Relaxed structures from a DFT study of interstitial F in amorphous In-Ga-Zn oxide (In:Ga:Zn = 2:3:1)

They can include metastable forms and reference structures, such as a clean host or a free molecule. Learned potentials proposed many of the starting structures, and made any amorphous part.

A periodic cell (FGa36In24O102Zn12, charge -1), relaxed in r2SCAN:
175
Lattice="12.983 0 0 0 12.983 0 0 0 12.983" pbc="T T T"
O 2.884 11.648 0.046
O 0.144 4.249 0.098
O 10.402 5.58 0.086
In 2.064 9.712 0.246
Ga 4.843 12.08 0.174
Ga 8.91 4.468 0.318
O 5.347 10.031 0.539
O 6.635 12.334 0.521
Ga 9.9 9.022 0.558
Ga 6.2 6.293 0.81
In 7.615 1.111 0.856
Ga 4.959 3.331 0.874
O 0.272 12.644 0.922
Ga 11.966 5.341 1.048
Zn 7.251 10.601 1.048
Zn 1.827 3.497 1.053
O 12.65 7.093 1.155
O 4.28 0.389 1.43
O 11.667 2.294 1.485
O 8.779 3.007 1.463
O 11.268 9.781 1.579
In 2.231 12.923 1.577
O 5.667 4.834 1.738
O 6.309 7.689 1.941
O 9.135 8.12 1.948
O 3.106 8.853 1.869
O 9.346 0.208 2.023
In 2.152 6.863 2.021
Ga 4.918 8.878 2.003
O 0.737 9.963 1.994
Zn 12.198 11.45 2.048
O 1.671 1.847 2.209
Ga 10.113 1.898 2.238
O 1.615 4.878 2.431
Ga 12.339 8.459 2.417
O 4.204 2.847 2.475
Ga 12.854 1.659 2.69
O 6.827 1.737 2.775
O 11.605 5.133 2.838
O 8.472 5.465 2.81
Ga 5.106 1.143 2.924
O 7.794 10.65 2.947
O 12.272 0.047 3.384
O 3.768 6.574 3.354
Zn 7.296 6.94 3.441
O 2.496 11.801 3.409
Ga 9.091 11.969 3.368
In 7.857 3.536 3.509
O 0.851 7.778 3.455
Ga 9.468 9.082 3.457
Ga 0.22 4.629 3.625
In 4.502 4.659 3.564
Ga 1.706 10.082 3.556
O 5.23 9.318 3.776
O 5.396 12.226 3.831
O 11.14 8.127 3.922
O 9.747 2.43 3.975
In 10.09 6.154 4.031
O 10.252 10.682 3.981
O 0.2 2.882 4.093
Ga 6.349 10.717 4.118
Zn 2.232 2.33 4.212
O 4.017 1.219 4.5
O 6.086 3.815 4.707
O 8.473 8.022 4.686
Ga 3.743 12.347 4.668
O 0.312 10.691 4.765
O 8.506 12.864 4.866
In 4.231 7.826 4.987
O 2.525 9.184 4.96
O 3.323 3.801 5.145
O 6.098 6.551 5.056
O 0.676 5.523 5.189
Ga 1.11 7.414 5.237
Ga 9.71 1.206 5.345
Zn 11.595 9.794 5.287
In 0.012 12.747 5.34
O 8.513 4.708 5.364
O 1.529 1.13 5.675
O 11.018 5.372 5.728
O 6.933 10.576 5.856
In 5.144 2.341 5.996
O 11.124 0.334 6.109
Ga 6.854 5.072 6.161
O 2.644 6.86 6.158
In 7.115 8.224 6.335
O 0.055 8.498 6.34
O 3.446 11.678 6.345
Ga 9.93 3.978 6.373
Ga 2.676 5.005 6.391
Ga 7.48 12.262 6.354
O 9.067 2.336 6.621
Ga 12.638 4.764 6.606
In 1.632 10.207 6.618
O 6.455 0.793 6.651
O 5.055 8.489 6.841
O 10.655 10.527 6.92
O 11.614 3.286 7.049
Ga 1.791 2.099 7.222
O 0.432 11.75 7.244
O 6.323 3.571 7.34
O 1.402 3.939 7.256
O 3.649 1.703 7.433
O 7.351 6.405 7.466
O 4.051 5.326 7.597
Ga 10.587 12.274 7.575
O 8.726 12.585 7.715
Ga 3.802 12.866 7.802
O 12.862 6.096 7.918
Ga 12.277 7.83 7.9
Zn 4.599 10.153 7.882
O 10.45 7.846 7.96
In 7.851 1.619 8.129
F 9.513 4.665 8.108
O 7.993 9.096 8.099
O 2.76 9.321 8.154
Ga 9.783 9.555 8.186
Zn 9.044 6.614 8.321
In 3.985 7.321 8.382
O 5.287 11.906 8.381
O 0.777 1.479 8.605
In 11.718 2.143 8.788
O 11.583 0.001 8.944
Ga 0.654 12.599 8.878
In 5.111 4.195 8.963
O 2.589 12.366 9.053
O 12.783 9.054 9.172
O 9.604 2.203 9.454
O 5.245 9.067 9.474
In 0.639 5.376 9.678
Ga 7.086 9.4 9.65
O 6.794 1.086 9.816
O 2.308 7.038 9.803
O 9.985 10.339 9.802
Zn 8.927 4.075 9.986
O 4.978 6.113 9.995
In 1.732 9.048 9.988
Ga 6.018 12.419 10.01
O 12.408 3.7 10.072
O 6.951 4.151 10.125
O 4.393 2.727 10.287
O 9.153 6.115 10.277
O 7.253 11.093 10.381
O 2.259 4.519 10.572
O 0.7 11.745 10.576
In 6.974 6.19 10.819
O 12.303 6.458 10.919
In 11.745 9.84 10.882
Zn 2.862 11.799 10.907
Zn 6.226 2.461 11.035
O 7.152 8.255 11.104
Ga 9.803 1.797 11.294
Ga 2.878 2.934 11.265
O 4.725 12.37 11.31
Ga 10.534 6.562 11.447
O 3.212 9.652 11.365
In 9.085 11.531 11.405
O 11.637 1.603 11.526
In 3.363 6.034 11.515
Ga 12.844 3.026 11.732
In 5.155 8.913 11.661
O 9.279 3.463 11.797
O 0.56 9.204 11.845
O 1.435 1.993 11.901
O 10.622 8.319 11.987
O 11.106 11.466 12.007
In 12.639 12.836 11.995
O 8.786 0.531 12.057
Zn 0.305 7.316 12.313
O 5.002 6.963 12.533
O 7.554 5.613 12.775
O 6.208 2.425 12.912
O 3.462 3.863 12.862
O 2.152 7.023 12.904
O 8.678 10.203 12.917

A periodic cell (FGa36In24O102Zn12, charge -1), relaxed in HSE06:
175
Lattice="12.983 0 0 0 12.983 0 0 0 12.983" pbc="T T T"
O 0.127 4.221 0.108
O 10.393 5.547 0.081
O 2.898 11.651 0.061
In 2.065 9.735 0.25
Ga 4.844 12.086 0.174
Ga 8.898 4.446 0.297
O 5.361 10.024 0.527
O 6.631 12.341 0.511
Ga 9.913 9.035 0.576
In 7.61 1.108 0.846
Ga 6.187 6.286 0.805
Ga 4.964 3.321 0.868
O 0.297 12.616 0.893
Zn 1.834 3.509 1.048
Ga 11.958 5.327 1.044
Zn 7.255 10.61 1.039
O 12.602 7.085 1.145
O 4.281 0.381 1.442
O 11.652 2.27 1.512
O 8.774 3.012 1.468
O 11.294 9.772 1.588
In 2.235 12.933 1.575
O 5.66 4.827 1.724
O 3.127 8.819 1.806
O 6.307 7.67 1.941
O 9.329 0.207 2.036
In 2.181 6.861 2.023
O 9.128 8.143 1.952
Ga 4.928 8.868 1.985
O 0.763 9.958 2.006
Zn 12.228 11.448 2.045
O 1.666 1.846 2.194
Ga 10.094 1.891 2.249
O 1.615 4.89 2.426
Ga 12.34 8.438 2.418
O 4.204 2.846 2.467
Ga 12.859 1.665 2.7
O 6.826 1.739 2.754
O 11.613 5.119 2.835
Ga 5.111 1.147 2.924
O 8.486 5.469 2.861
O 7.76 10.669 2.946
O 3.791 6.567 3.343
O 12.318 0.04 3.381
O 0.849 7.755 3.436
O 2.486 11.832 3.418
Ga 9.068 11.958 3.369
In 7.858 3.533 3.515
Zn 7.298 6.945 3.455
Ga 9.461 9.063 3.476
Ga 0.231 4.633 3.619
In 4.509 4.651 3.555
Ga 1.691 10.126 3.576
O 5.214 9.314 3.759
O 5.382 12.23 3.847
O 11.131 8.104 3.922
O 9.727 2.418 3.984
In 10.118 6.126 4.029
O 10.224 10.667 3.981
O 0.22 2.89 4.085
Ga 6.323 10.715 4.116
Zn 2.249 2.344 4.203
O 4.043 1.239 4.51
O 6.086 3.803 4.672
O 8.442 8.05 4.701
Ga 3.734 12.374 4.676
O 0.298 10.698 4.776
O 2.516 9.204 4.948
O 8.508 12.86 4.87
In 4.22 7.829 4.976
O 3.328 3.829 5.138
O 6.088 6.554 5.067
O 0.626 5.536 5.186
Ga 1.089 7.407 5.219
Zn 11.583 9.8 5.285
In 0.027 12.753 5.338
Ga 9.705 1.2 5.353
O 8.495 4.659 5.387
O 1.539 1.126 5.655
O 10.989 5.364 5.746
O 6.904 10.592 5.854
In 5.172 2.348 6.002
O 11.129 0.314 6.081
O 2.636 6.856 6.09
Ga 6.847 5.093 6.15
In 7.101 8.227 6.345
O 0.062 8.492 6.344
O 3.447 11.686 6.344
Ga 7.475 12.265 6.343
Ga 9.913 3.965 6.396
Ga 2.674 5.017 6.389
Ga 12.627 4.766 6.611
In 1.63 10.199 6.618
O 6.5 0.82 6.679
O 9.085 2.306 6.66
O 5.041 8.486 6.837
O 10.673 10.513 6.935
O 11.607 3.291 7.06
Ga 1.803 2.103 7.195
O 1.395 3.933 7.212
O 0.451 11.751 7.238
O 6.232 3.665 7.299
O 3.655 1.699 7.406
O 7.376 6.426 7.45
Ga 10.621 12.264 7.557
O 3.961 5.377 7.665
O 8.75 12.539 7.7
Ga 3.805 12.874 7.796
O 12.863 6.091 7.936
Ga 12.283 7.829 7.904
Zn 4.592 10.164 7.871
O 10.458 7.851 7.973
F 9.513 4.656 8.13
O 7.986 9.111 8.097
In 7.934 1.518 8.176
O 2.747 9.33 8.16
Ga 9.777 9.553 8.189
Zn 9.058 6.609 8.328
In 3.984 7.356 8.41
O 5.286 11.919 8.384
O 0.784 1.482 8.569
In 11.739 2.145 8.781
O 11.6 0.013 8.919
Ga 0.677 12.61 8.867
In 5.101 4.247 8.955
O 2.601 12.383 9.046
O 12.787 9.035 9.194
O 9.63 2.181 9.471
O 5.238 9.086 9.474
Ga 7.078 9.409 9.648
In 0.619 5.381 9.702
O 6.807 1.077 9.828
O 2.317 7.068 9.823
O 9.983 10.314 9.811
Zn 8.911 4.061 9.991
O 4.991 6.142 10.005
In 1.733 9.061 10
Ga 6.016 12.416 10.015
O 12.423 3.682 10.077
O 6.942 4.174 10.111
O 4.389 2.774 10.26
O 9.149 6.114 10.291
O 7.262 11.1 10.374
O 2.247 4.551 10.585
O 0.731 11.782 10.574
In 6.979 6.196 10.828
O 12.294 6.452 10.938
In 11.727 9.79 10.889
Zn 2.86 11.829 10.91
Zn 6.21 2.481 11.013
O 7.128 8.257 11.091
Ga 9.826 1.781 11.307
Ga 2.886 2.965 11.254
O 4.726 12.377 11.312
O 3.209 9.651 11.374
In 9.093 11.517 11.405
O 11.653 1.586 11.549
In 3.358 6.058 11.508
Ga 10.526 6.553 11.464
Ga 12.863 3.006 11.733
In 5.145 8.911 11.661
O 9.26 3.434 11.792
O 1.461 2.006 11.874
O 0.566 9.211 11.853
O 10.61 8.307 12.004
O 11.118 11.437 11.976
In 12.63 12.806 11.988
O 8.815 0.51 12.064
Zn 0.309 7.321 12.329
O 4.995 6.971 12.533
O 7.545 5.605 12.774
O 6.207 2.417 12.897
O 3.472 3.853 12.857
O 2.136 6.966 12.916
O 8.699 10.217 12.927
